Relaxed structures from a DFT study of interstitial H in amorphous In-Ga-Zn oxide (In:Ga:Zn = 2:2:1)

They can include metastable forms and reference structures, such as a clean host or a free molecule. Learned potentials proposed many of the starting structures, and made any amorphous part.

A periodic cell (Ga28HIn28O98Zn14, charge +1), relaxed in r2SCAN:
169
Lattice="12.8972 0 0 0 12.8972 0 0 0 12.8972" pbc="T T T"
O 9.482 2.329 0.129
O 10.209 4.96 0.268
Zn 0.931 12.444 0.347
Ga 8.066 3.564 0.363
O 9.258 7.912 0.469
O 7.137 10.192 0.547
O 1.937 1.082 0.697
Ga 11.279 3.48 0.735
In 5.403 1.325 0.755
O 11.763 10.644 0.793
Ga 10.671 6.702 0.902
O 4.757 12.11 0.867
Ga 10.114 11.469 1.047
O 12.873 4.621 1.121
Ga 4.278 4.467 1.171
O 12.247 7.591 1.298
O 1.972 8.74 1.46
Ga 8.231 9 1.51
In 3.194 10.758 1.484
O 7.145 0.617 1.593
O 5.895 5.359 1.626
O 4.167 2.736 1.682
O 2.821 5.477 1.655
Zn 0.085 9.472 1.749
Zn 6.634 11.703 1.721
O 4.571 9.256 1.968
O 10.122 0.081 2.128
O 1.301 11.311 2.051
O 8.175 3.681 2.216
O 9.339 10.294 2.214
In 8.772 1.666 2.312
Zn 2.551 1.783 2.389
Ga 1.26 4.754 2.394
O 10.918 3.014 2.515
O 10.593 6.214 2.792
In 2.926 7.377 2.772
O 7.208 8.446 2.928
O 12.766 0.536 3.243
O 1.391 3.136 3.164
Zn 9.687 4.569 3.209
Ga 12.132 7.171 3.2
Ga 5.783 9.539 3.341
Ga 6.143 5.636 3.394
O 0.947 6.258 3.447
O 12.183 9.098 3.478
O 6.345 11.28 3.598
Ga 1.268 12.336 3.625
Ga 11.076 0.024 3.702
O 2.936 0.218 3.687
O 4.534 6.542 3.818
Zn 10.334 9.824 3.787
In 12.467 2.569 4.071
O 7.501 1.403 4.281
O 2.444 8.666 4.317
O 5.755 4.167 4.511
O 7.445 6.216 4.487
O 10.522 11.52 4.695
O 10.725 1.447 4.829
O 9.662 8.361 4.789
Ga 6.036 2.407 4.963
Zn 7.444 12.253 4.955
In 7.661 8.203 5.135
O 5.511 8.923 5.099
In 0.526 9.267 5.149
O 0.929 11.325 5.1
O 9.149 4.13 5.164
O 12.006 4.369 5.266
O 12.474 7.323 5.338
O 2.465 4.524 5.494
In 3.937 12.782 5.548
In 0.73 5.6 5.593
In 4.123 5.633 5.634
O 4.38 1.962 5.684
O 0.672 2.063 5.805
In 8.978 2.057 5.764
Ga 3.513 9.013 5.758
O 4.009 10.744 6.041
Zn 2.448 2.638 6.09
O 7.747 10.215 6.131
In 7.334 4.97 6.181
O 5.972 12.401 6.339
Ga 10.556 4.512 6.352
In 10.803 7.996 6.399
Ga 5.86 10.449 6.369
O 8.69 0.131 6.553
O 6.935 2.699 6.644
O 11.855 9.908 6.708
In 10.55 11.935 6.713
O 3.773 7.473 6.854
O 1.796 9.276 6.883
O 2.554 0.063 7.135
O 7.49 7.143 7.092
Zn 12.337 1.985 7.234
O 5.421 5.186 7.158
In 1.029 11.557 7.152
O 10.497 6.083 7.279
O 10.314 2.908 7.375
O 12.233 0.02 7.629
O 1.277 6.088 7.615
Zn 5.624 7.407 7.798
In 5.128 3.225 7.89
Ga 2.083 7.747 7.911
In 7.14 0.402 7.991
O 5.903 9.477 7.995
O 2.999 2.968 8.107
O 8.295 4.776 8.058
O 9.703 8.401 8.196
Ga 8.902 6.588 8.283
H 12.591 7.112 8.335
In 8.198 9.967 8.284
O 9.957 11.156 8.52
O 5.326 1.235 8.765
Ga 9.093 3.314 8.806
In 11.501 9.762 8.812
In 3.264 0.781 8.928
O 0.005 2.867 8.87
In 1.561 4.377 8.938
O 12.752 7.909 8.873
O 0.481 10.985 9.136
O 7.117 11.589 9.203
O 8.08 1.896 9.363
Zn 5.299 10.679 9.369
O 2.712 8.512 9.47
In 12.675 0.206 9.81
O 3.199 5.705 9.791
O 5.542 7.314 9.756
O 3.676 11.669 9.795
O 5.433 3.679 9.928
O 8.533 6.644 10.14
O 1.708 0.836 10.239
O 10.986 1.383 10.209
O 10.064 4.059 10.225
Ga 11.764 3.216 10.318
O 0.007 5.03 10.307
Ga 3.812 7.352 10.422
In 2.076 10.375 10.382
O 8.062 9.297 10.508
Ga 7.082 7.717 10.635
In 6.266 1.917 10.699
Ga 4.048 4.42 10.804
In 12.67 7.159 10.839
O 11.132 9.465 10.818
O 2.53 3.503 11.347
Ga 9.535 5.453 11.374
O 5.48 10.595 11.393
O 7.385 0.356 11.518
In 9.405 0.907 11.455
Zn 9.632 8.469 11.489
In 7.562 11.176 11.469
O 10.805 6.838 11.594
O 0.75 9.158 11.642
O 4.448 0.954 11.652
O 12.789 12.087 11.659
Ga 4.267 11.981 11.799
Zn 2.448 1.613 11.866
Ga 12.177 10.405 11.936
O 1.389 6.561 12.003
O 3.728 8.235 12.046
O 12.272 2.989 12.098
In 0.915 4.521 12.193
O 7.844 5.046 12.171
O 9.541 11.786 12.229
O 2.655 11.154 12.319
O 4.655 5.185 12.354
O 6.539 7.609 12.396
O 6.468 2.831 12.64
Ga 1.99 8.118 12.663
Ga 6.333 5.864 12.786
Zn 5.39 9.157 12.874

A periodic cell (Ga28HIn28O98Zn14, charge +1), relaxed in HSE06:
169
Lattice="12.8972 0 0 0 12.8972 0 0 0 12.8972" pbc="T T T"
O 9.501 2.315 0.132
Ga 8.083 3.539 0.344
O 10.242 4.973 0.255
Zn 0.876 12.445 0.402
O 9.258 7.912 0.464
O 7.167 10.201 0.546
O 1.929 1.059 0.701
In 5.391 1.334 0.728
Ga 11.31 3.5 0.737
O 11.813 10.691 0.795
Ga 10.658 6.708 0.917
O 4.736 12.126 0.863
O 0.011 4.612 1.101
Ga 10.139 11.461 1.069
Ga 4.279 4.469 1.17
O 12.226 7.599 1.316
O 1.979 8.724 1.457
Ga 8.248 9.008 1.513
In 3.19 10.758 1.467
O 7.117 0.616 1.567
O 5.898 5.354 1.634
O 4.169 2.732 1.657
O 2.825 5.467 1.674
Zn 6.594 11.703 1.706
Zn 0.082 9.465 1.762
O 4.594 9.306 1.948
O 1.324 11.305 2.077
O 10.092 0.072 2.16
O 8.206 3.645 2.194
O 9.395 10.262 2.215
In 8.732 1.637 2.296
Zn 2.552 1.777 2.386
Ga 1.26 4.742 2.395
O 10.975 3.036 2.512
O 10.585 6.214 2.798
In 2.868 7.352 2.786
O 7.222 8.454 2.928
O 1.395 3.134 3.175
Zn 9.715 4.537 3.201
Ga 12.119 7.173 3.209
O 12.759 0.522 3.26
Ga 5.794 9.541 3.333
Ga 6.103 5.657 3.4
O 0.927 6.242 3.449
O 12.192 9.092 3.497
O 6.366 11.276 3.587
Ga 1.265 12.329 3.648
Ga 11.065 0.042 3.721
O 2.918 0.227 3.718
O 4.495 6.556 3.816
Zn 10.344 9.831 3.828
In 12.476 2.566 4.078
O 7.473 1.424 4.274
O 2.421 8.647 4.322
O 5.685 4.175 4.472
O 7.385 6.223 4.516
O 10.555 11.534 4.725
O 10.701 1.476 4.815
O 9.655 8.369 4.821
Zn 7.401 12.3 4.936
Ga 6.01 2.437 4.953
In 7.659 8.201 5.141
O 5.515 8.921 5.082
O 0.923 11.315 5.119
O 9.138 4.143 5.161
In 0.522 9.262 5.17
O 12.014 4.355 5.299
O 12.464 7.322 5.341
O 2.442 4.558 5.538
In 0.707 5.612 5.604
In 4.123 5.619 5.619
In 3.925 12.786 5.56
O 4.371 1.955 5.678
Ga 3.52 9.015 5.729
O 0.672 2.049 5.802
In 8.956 2.077 5.754
O 4.022 10.745 5.978
Zn 2.443 2.656 6.082
O 7.735 10.194 6.145
In 7.323 4.979 6.196
O 5.964 12.399 6.341
Ga 10.541 4.514 6.351
In 10.802 7.992 6.415
Ga 5.858 10.448 6.357
O 8.679 0.155 6.544
O 6.918 2.749 6.608
O 11.864 9.88 6.726
In 10.532 11.958 6.726
O 3.784 7.472 6.83
O 1.815 9.277 6.878
O 5.403 5.164 7.14
O 7.48 7.146 7.096
O 2.563 0.028 7.156
Zn 12.342 1.983 7.236
In 1.016 11.561 7.158
O 10.475 6.088 7.266
O 10.289 2.915 7.365
O 12.225 0.016 7.641
O 1.256 6.129 7.628
Zn 5.625 7.433 7.796
In 5.122 3.223 7.896
Ga 2.137 7.754 7.888
In 7.139 0.384 7.989
O 5.877 9.489 7.984
O 2.995 2.983 8.108
O 8.292 4.789 8.054
O 9.687 8.402 8.196
Ga 8.894 6.595 8.282
H 12.674 7.14 8.331
In 8.193 9.962 8.273
O 9.95 11.141 8.494
O 5.319 1.228 8.746
Ga 9.082 3.324 8.795
In 11.494 9.762 8.817
In 3.272 0.767 8.929
O 12.89 2.902 8.851
In 1.558 4.394 8.907
O 12.709 7.919 8.913
O 0.491 10.991 9.137
O 7.124 11.576 9.185
O 8.037 1.919 9.293
Zn 5.308 10.681 9.378
O 2.718 8.496 9.469
In 12.693 0.197 9.818
O 3.194 5.682 9.819
O 5.54 7.322 9.753
O 3.671 11.657 9.805
O 5.416 3.646 9.93
O 8.523 6.637 10.14
O 1.711 0.867 10.216
O 11.006 1.367 10.224
O 10.064 4.051 10.219
Ga 11.765 3.211 10.312
O 0.042 5.021 10.303
Ga 3.815 7.336 10.424
In 2.08 10.357 10.374
O 8.053 9.296 10.507
Ga 7.08 7.714 10.636
In 6.29 1.899 10.677
Ga 4.053 4.398 10.822
In 12.675 7.123 10.832
O 11.107 9.532 10.82
O 7.453 0.349 11.448
O 2.566 3.492 11.436
Ga 9.546 5.455 11.369
O 5.503 10.607 11.402
In 9.46 0.882 11.495
Zn 9.643 8.476 11.478
In 7.58 11.173 11.47
O 4.47 0.934 11.639
O 10.806 6.849 11.563
O 0.748 9.159 11.635
O 12.805 12.095 11.659
Ga 4.266 11.968 11.798
Zn 2.449 1.59 11.871
Ga 12.195 10.413 11.932
O 1.367 6.564 12.022
O 3.725 8.219 12.038
O 12.275 3.004 12.088
In 0.934 4.516 12.18
O 7.866 5.045 12.194
O 2.672 11.115 12.308
O 9.549 11.787 12.266
O 4.684 5.169 12.359
O 6.535 7.598 12.39
O 6.499 2.8 12.61
Ga 1.99 8.122 12.653
Ga 6.351 5.859 12.801
Zn 5.401 9.154 12.874

A periodic cell (Ga28HIn28O98Zn14, charge -1), relaxed in r2SCAN:
169
Lattice="12.8972 0 0 0 12.8972 0 0 0 12.8972" pbc="T T T"
O 9.556 2.41 0.053
O 10.442 5.094 0.09
Ga 8.073 3.499 0.379
O 9.352 7.897 0.371
Zn 0.915 12.421 0.378
O 7.201 10.198 0.523
Ga 11.304 3.504 0.619
O 1.905 1.056 0.74
In 5.489 1.328 0.77
O 11.856 10.652 0.812
O 4.814 12.114 0.907
Ga 4.226 4.442 1.002
Ga 10.692 6.712 0.969
Ga 10.158 11.392 1.004
O 0.076 4.499 1.084
O 12.282 7.536 1.356
O 1.981 8.684 1.441
Ga 8.287 8.966 1.423
In 3.225 10.686 1.456
O 7.266 0.666 1.576
O 2.805 5.463 1.6
O 4.218 2.738 1.669
O 5.791 5.374 1.663
Zn 6.743 11.742 1.673
Zn 0.097 9.405 1.751
O 4.637 9.233 1.927
O 10.134 0.029 2.007
O 1.4 11.334 2.109
O 8.211 3.651 2.213
O 9.444 10.191 2.182
Zn 2.604 1.799 2.314
O 10.923 3.094 2.381
Ga 1.29 4.715 2.393
In 8.874 1.673 2.472
O 10.546 6.239 2.812
In 2.877 7.308 2.812
O 7.299 8.435 2.864
O 12.697 0.508 3.198
O 1.435 3.095 3.227
Zn 9.65 4.588 3.231
Ga 12.139 7.116 3.281
Ga 5.887 9.55 3.266
Ga 5.945 5.565 3.468
O 0.942 6.191 3.47
O 12.188 9.062 3.487
O 6.455 11.284 3.533
Ga 1.256 12.398 3.639
Ga 11.027 12.823 3.607
Zn 10.32 9.736 3.827
O 2.801 0.482 3.891
In 12.315 2.565 3.908
O 4.355 6.413 3.977
O 7.457 1.305 4.299
O 2.435 8.674 4.321
O 10.356 1.489 4.364
O 7.327 6.222 4.445
O 5.923 4.025 4.483
O 10.497 11.485 4.674
O 9.724 8.309 4.915
Zn 7.508 12.211 4.947
Ga 6.018 2.302 4.983
O 11.814 4.407 4.992
O 5.62 8.965 5.016
O 9.052 4.096 5.142
In 7.698 8.163 5.103
In 0.521 9.281 5.137
O 0.914 11.35 5.079
Zn 2.346 2.543 5.175
O 12.504 7.281 5.353
O 2.41 4.445 5.46
O 0.52 2.028 5.617
O 4.313 1.989 5.672
In 0.607 5.445 5.693
In 3.925 12.815 5.67
In 8.917 2.032 5.777
Ga 3.487 9.067 5.77
O 4.067 10.772 5.921
In 3.777 5.835 5.959
In 7.214 4.945 6.119
O 7.817 10.239 6.096
Ga 10.501 4.476 6.276
Ga 5.917 10.452 6.286
O 5.998 12.405 6.327
In 10.903 7.933 6.538
O 8.74 0.107 6.569
O 6.894 2.54 6.685
O 11.877 9.916 6.702
In 10.548 11.855 6.71
O 3.982 7.693 6.871
O 1.804 9.408 6.863
O 5.317 5.093 7.104
O 7.461 7.119 7.065
In 0.987 11.579 7.142
O 2.534 0.045 7.221
Zn 12.44 1.969 7.212
O 10.319 2.868 7.309
H 0.161 4.297 7.282
O 10.443 6.005 7.255
O 1.771 6.248 7.371
O 12.202 0.001 7.553
Zn 5.684 7.559 7.795
In 5.064 3.182 7.882
In 7.145 0.411 7.977
O 8.246 4.706 7.96
Ga 1.708 7.965 8.03
O 5.981 9.577 7.963
O 9.682 8.328 8.242
Ga 8.845 6.526 8.251
In 8.227 9.943 8.273
O 3.05 2.974 8.508
O 9.985 11.087 8.516
In 1.499 4.358 8.609
O 12.81 7.997 8.703
O 5.314 1.196 8.772
Ga 9.072 3.285 8.752
In 11.595 9.78 8.852
In 3.24 0.819 9.002
O 0.028 2.44 9.013
O 0.506 11.079 9.165
O 7.179 11.603 9.225
O 8.072 1.878 9.35
Zn 5.342 10.722 9.361
O 2.679 8.585 9.477
O 5.485 7.409 9.738
In 12.714 0.302 9.832
O 3.739 11.686 9.822
O 5.482 3.686 9.916
O 3.102 5.675 9.867
O 0.085 4.849 10.134
O 8.329 6.475 10.071
O 10.898 1.307 10.238
O 10.065 4.034 10.151
Ga 11.72 3.101 10.28
O 1.792 0.714 10.413
Ga 3.746 7.344 10.371
In 2.107 10.451 10.412
In 12.632 6.944 10.457
O 8.049 9.242 10.482
Ga 7.042 7.678 10.636
In 6.276 1.91 10.676
Ga 4.049 4.389 10.765
O 11.101 9.611 10.831
O 10.726 6.867 11.097
Ga 9.523 5.46 11.293
Zn 9.678 8.48 11.375
O 5.494 10.564 11.41
In 7.584 11.144 11.441
In 9.384 0.867 11.521
O 7.362 0.338 11.552
O 4.505 0.954 11.696
O 0.798 9.279 11.657
O 12.743 12.167 11.701
O 2.768 3.533 11.828
Ga 4.325 11.99 11.827
Zn 2.521 1.609 11.948
O 1.162 6.585 11.917
Ga 12.229 10.444 11.931
O 12.316 2.974 12.026
O 3.66 8.168 12.038
In 0.958 4.503 12.109
O 9.535 11.734 12.217
O 7.944 5.084 12.328
O 4.755 5.23 12.275
O 6.575 7.614 12.424
O 2.704 11.197 12.351
O 6.488 2.842 12.613
Ga 1.893 8.082 12.609
Zn 5.366 9.112 12.847
Ga 6.383 5.87 12.868

A periodic cell (Ga28HIn28O98Zn14, charge -1), relaxed in HSE06:
169
Lattice="12.8972 0 0 0 12.8972 0 0 0 12.8972" pbc="T T T"
O 9.596 2.404 0.063
O 10.455 5.098 0.094
Ga 8.11 3.478 0.381
O 9.35 7.899 0.37
Zn 0.939 12.419 0.352
O 7.219 10.201 0.513
Ga 11.335 3.519 0.631
O 1.914 1.06 0.716
In 5.495 1.333 0.761
O 11.847 10.64 0.802
O 4.808 12.136 0.901
Ga 10.677 6.715 0.981
Ga 10.162 11.378 1.025
Ga 4.266 4.445 1.089
O 0.125 4.489 1.066
O 12.263 7.539 1.36
O 1.994 8.652 1.445
Ga 8.289 8.969 1.425
In 3.229 10.721 1.457
O 7.254 0.654 1.569
O 4.232 2.72 1.673
O 2.829 5.441 1.656
O 5.834 5.371 1.692
Zn 6.71 11.731 1.669
Zn 0.102 9.4 1.753
O 4.651 9.304 1.918
O 10.118 0.022 2.022
O 1.373 11.296 2.072
O 8.256 3.61 2.212
O 9.449 10.178 2.193
Zn 2.619 1.746 2.321
O 11.002 3.126 2.398
Ga 1.299 4.69 2.406
In 8.825 1.634 2.506
O 10.543 6.236 2.82
In 2.816 7.287 2.842
O 7.291 8.424 2.845
O 12.693 0.498 3.24
O 1.462 3.072 3.236
Zn 9.697 4.55 3.233
Ga 12.133 7.113 3.272
Ga 5.896 9.547 3.27
Ga 5.949 5.614 3.488
O 0.914 6.173 3.463
O 12.189 9.049 3.494
O 6.474 11.275 3.533
Ga 1.234 12.339 3.617
Ga 11.011 12.845 3.619
O 2.834 0.319 3.779
Zn 10.33 9.751 3.843
In 12.342 2.561 3.926
O 4.354 6.452 3.97
O 7.423 1.328 4.306
O 10.313 1.509 4.343
O 2.389 8.636 4.358
O 5.903 4.061 4.479
O 7.327 6.239 4.473
O 10.517 11.502 4.693
O 9.707 8.329 4.924
Ga 5.977 2.336 4.965
O 11.826 4.384 5.041
O 5.672 8.962 5.016
Zn 7.471 12.231 4.957
O 9.043 4.099 5.149
In 7.697 8.173 5.113
O 0.902 11.32 5.079
Zn 2.357 2.625 5.203
In 0.487 9.264 5.162
O 2.397 4.53 5.428
O 12.481 7.274 5.367
O 4.26 1.946 5.528
O 0.551 2.037 5.624
In 3.902 12.788 5.601
In 0.589 5.468 5.731
In 8.884 2.048 5.774
Ga 3.427 9.078 5.797
In 3.798 5.859 5.943
O 4.075 10.753 5.85
In 7.204 4.952 6.119
O 7.819 10.257 6.123
Ga 10.483 4.476 6.285
Ga 5.913 10.445 6.277
O 5.967 12.402 6.329
In 10.87 7.931 6.537
O 8.72 0.133 6.568
O 6.836 2.57 6.663
O 11.859 9.889 6.709
In 10.52 11.867 6.717
O 3.981 7.701 6.854
O 1.785 9.415 6.881
O 5.308 5.096 7.095
O 7.452 7.127 7.069
In 0.973 11.595 7.128
O 2.558 0.004 7.193
Zn 12.456 1.966 7.213
O 10.286 2.871 7.305
H 0.208 4.277 7.299
O 10.425 6.009 7.255
O 1.754 6.268 7.407
O 12.19 12.891 7.53
Zn 5.679 7.59 7.792
In 5.1 3.224 7.943
In 7.12 0.403 7.971
O 8.231 4.714 7.953
O 5.967 9.594 7.957
Ga 1.685 7.982 8.059
O 9.66 8.33 8.236
Ga 8.827 6.532 8.253
In 8.221 9.949 8.27
O 3.058 2.973 8.416
O 9.984 11.076 8.502
In 1.542 4.378 8.618
Ga 9.054 3.292 8.743
O 12.806 8.014 8.741
O 5.308 1.214 8.772
In 11.596 9.789 8.848
In 3.245 0.819 8.952
O 0.002 2.415 9.023
O 0.507 11.094 9.149
O 7.182 11.603 9.216
O 8.019 1.903 9.29
Zn 5.346 10.728 9.37
O 2.681 8.609 9.481
O 5.491 7.435 9.737
In 12.724 0.306 9.83
O 3.739 11.692 9.825
O 3.138 5.687 9.886
O 5.472 3.678 9.961
O 10.057 4.019 10.148
O 0.111 4.845 10.113
O 8.322 6.469 10.076
O 10.899 1.279 10.268
Ga 11.702 3.074 10.284
O 1.81 0.719 10.367
In 12.614 6.908 10.442
Ga 3.754 7.371 10.362
In 2.102 10.477 10.409
O 8.049 9.243 10.486
Ga 7.046 7.679 10.639
In 6.302 1.899 10.678
Ga 4.06 4.408 10.814
O 11.114 9.613 10.822
O 10.719 6.853 11.078
Ga 9.524 5.45 11.295
Zn 9.691 8.479 11.369
O 5.509 10.581 11.415
In 7.594 11.144 11.438
O 7.42 0.334 11.513
In 9.43 0.838 11.588
O 4.536 0.956 11.695
O 0.827 9.319 11.677
O 12.756 12.161 11.683
O 2.729 3.525 11.752
Ga 4.334 11.997 11.82
Zn 2.535 1.606 11.921
O 1.139 6.6 11.907
Ga 12.233 10.444 11.928
O 12.313 3.001 12.017
O 3.662 8.159 12.036
In 0.96 4.513 12.088
O 9.54 11.718 12.241
O 7.959 5.071 12.347
O 4.769 5.185 12.339
O 2.722 11.207 12.349
O 6.561 7.594 12.418
O 6.537 2.81 12.61
Ga 1.896 8.087 12.602
Ga 6.4 5.858 12.885
Zn 5.373 9.114 12.851

A periodic cell (Ga28HIn28O98Zn14, charge -1), relaxed in r2SCAN:
169
Lattice="12.8972 0 0 0 12.8972 0 0 0 12.8972" pbc="T T T"
O 9.507 2.363 0.17
O 10.302 4.99 0.152
O 9.206 7.931 0.343
Zn 1.007 12.348 0.311
Ga 8.071 3.576 0.382
O 7.151 10.199 0.563
O 1.999 0.986 0.743
Ga 10.605 6.751 0.75
In 5.478 1.349 0.758
Ga 11.283 3.511 0.767
O 4.897 12.163 0.848
O 11.741 10.584 0.888
O 12.217 7.574 1.133
Ga 4.303 4.476 1.25
O 0.059 4.551 1.243
Ga 10.124 11.432 1.158
O 1.926 8.594 1.505
Ga 8.249 8.991 1.475
O 7.236 0.672 1.602
O 4.199 2.726 1.721
O 5.929 5.373 1.663
In 3.307 11.096 1.735
Zn 6.752 11.745 1.715
O 2.871 5.501 1.798
Zn 0.138 9.464 1.816
O 4.544 9.337 2.031
O 1.232 11.238 2.068
O 10.168 0.077 2.194
O 8.186 3.728 2.223
O 9.383 10.202 2.302
Zn 2.588 1.733 2.374
In 8.849 1.718 2.367
O 10.867 3.038 2.529
Ga 1.341 4.758 2.544
O 10.462 6.287 2.64
In 3.163 7.511 2.756
Ga 12.131 7.014 2.929
O 7.262 8.369 2.876
O 1.432 3.067 3.26
Zn 9.593 4.699 3.284
Ga 5.888 9.514 3.346
O 3.135 12.675 3.35
O 12.836 0.629 3.373
Ga 6.255 5.651 3.425
O 12.205 8.838 3.521
O 0.762 6.185 3.573
O 6.481 11.255 3.561
Ga 1.296 12.332 3.623
Ga 11.153 0.023 3.747
O 4.671 6.571 3.842
Zn 10.391 9.713 3.882
In 12.343 2.72 4.088
O 7.613 1.379 4.268
O 2.505 8.587 4.388
O 5.937 4.148 4.505
O 7.621 6.204 4.468
O 10.646 11.473 4.689
O 10.772 1.455 4.871
Ga 6.109 2.362 4.921
O 11.674 4.729 4.95
Zn 7.505 12.236 4.956
H 2.019 1.062 5.074
O 9.863 8.311 5.05
O 5.766 8.904 5.093
In 0.597 9.217 5.101
O 0.952 11.283 5.067
O 9.048 4.064 5.181
O 2.526 4.605 5.217
In 7.818 8.19 5.168
O 4.406 1.882 5.346
Zn 2.35 2.668 5.312
In 3.852 12.768 5.509
In 0.643 5.381 5.72
In 4.071 5.771 5.686
In 8.997 2.029 5.811
O 4.102 10.702 5.809
Ga 3.422 9.031 5.927
O 0.445 3.019 6.007
O 0.065 7.429 6.083
O 7.862 10.27 6.14
In 7.273 4.955 6.178
Ga 10.463 4.561 6.306
Ga 5.93 10.449 6.279
O 5.984 12.396 6.3
O 8.738 0.105 6.557
O 6.903 2.558 6.674
In 11.046 7.966 6.698
In 10.593 11.912 6.723
O 3.912 7.515 6.827
O 11.938 10.062 6.812
O 1.807 9.357 6.95
O 5.369 5.083 7.122
O 7.436 7.127 7.085
In 0.965 11.479 7.169
O 2.619 12.716 7.233
Zn 12.315 2.05 7.29
O 10.407 6.055 7.327
O 10.329 2.961 7.376
O 12.27 0.104 7.577
O 1.409 5.872 7.666
Zn 5.623 7.562 7.769
In 7.117 0.425 7.938
In 5.095 3.206 7.944
Ga 1.34 7.758 7.904
O 5.933 9.579 7.962
O 8.223 4.76 8.06
O 3.044 2.867 8.294
Ga 8.822 6.606 8.281
O 9.652 8.41 8.272
In 8.223 10.028 8.29
O 9.97 11.214 8.557
O 5.316 1.202 8.784
Ga 9.066 3.322 8.797
O 12.575 7.999 8.809
In 3.24 0.752 8.943
In 11.538 9.882 8.941
In 1.59 4.234 8.968
O 0.045 2.643 9.052
O 0.485 11.09 9.234
O 7.135 11.645 9.227
O 8.066 1.896 9.333
O 2.4 8.398 9.418
Zn 5.329 10.736 9.369
O 5.417 7.426 9.717
In 12.722 0.286 9.86
O 3.168 5.611 9.883
O 3.676 11.621 9.863
O 5.456 3.677 9.985
O 8.381 6.624 10.128
O 10.044 4.047 10.218
O 10.953 1.364 10.284
O -0.001 4.908 10.312
Ga 3.639 7.348 10.295
O 1.776 0.753 10.364
Ga 11.74 3.183 10.395
In 2.087 10.314 10.429
O 7.976 9.306 10.486
In 12.642 7.038 10.622
Ga 6.958 7.75 10.625
In 6.291 1.89 10.683
Ga 4.063 4.383 10.888
O 11 9.652 10.898
Ga 9.489 5.47 11.307
O 10.75 6.874 11.411
Zn 9.581 8.485 11.357
O 5.489 10.597 11.416
In 7.561 11.176 11.501
O 7.408 0.363 11.558
In 9.433 0.87 11.565
O 2.568 3.495 11.552
O 4.489 0.956 11.672
O 0.704 9.241 11.693
Ga 4.266 11.981 11.817
O 12.683 12.159 11.75
Zn 2.509 1.6 11.933
O 3.596 8.289 11.932
O 1.274 6.577 11.954
Ga 12.145 10.441 12.018
O 12.285 2.982 12.169
O 7.867 5.097 12.243
In 0.909 4.538 12.255
O 4.659 5.179 12.431
O 6.435 7.637 12.394
O 2.691 11.177 12.44
O 9.499 11.786 12.367
O 6.499 2.85 12.626
Ga 1.889 8.123 12.667
Ga 6.329 5.892 12.822
Zn 5.267 9.183 12.855
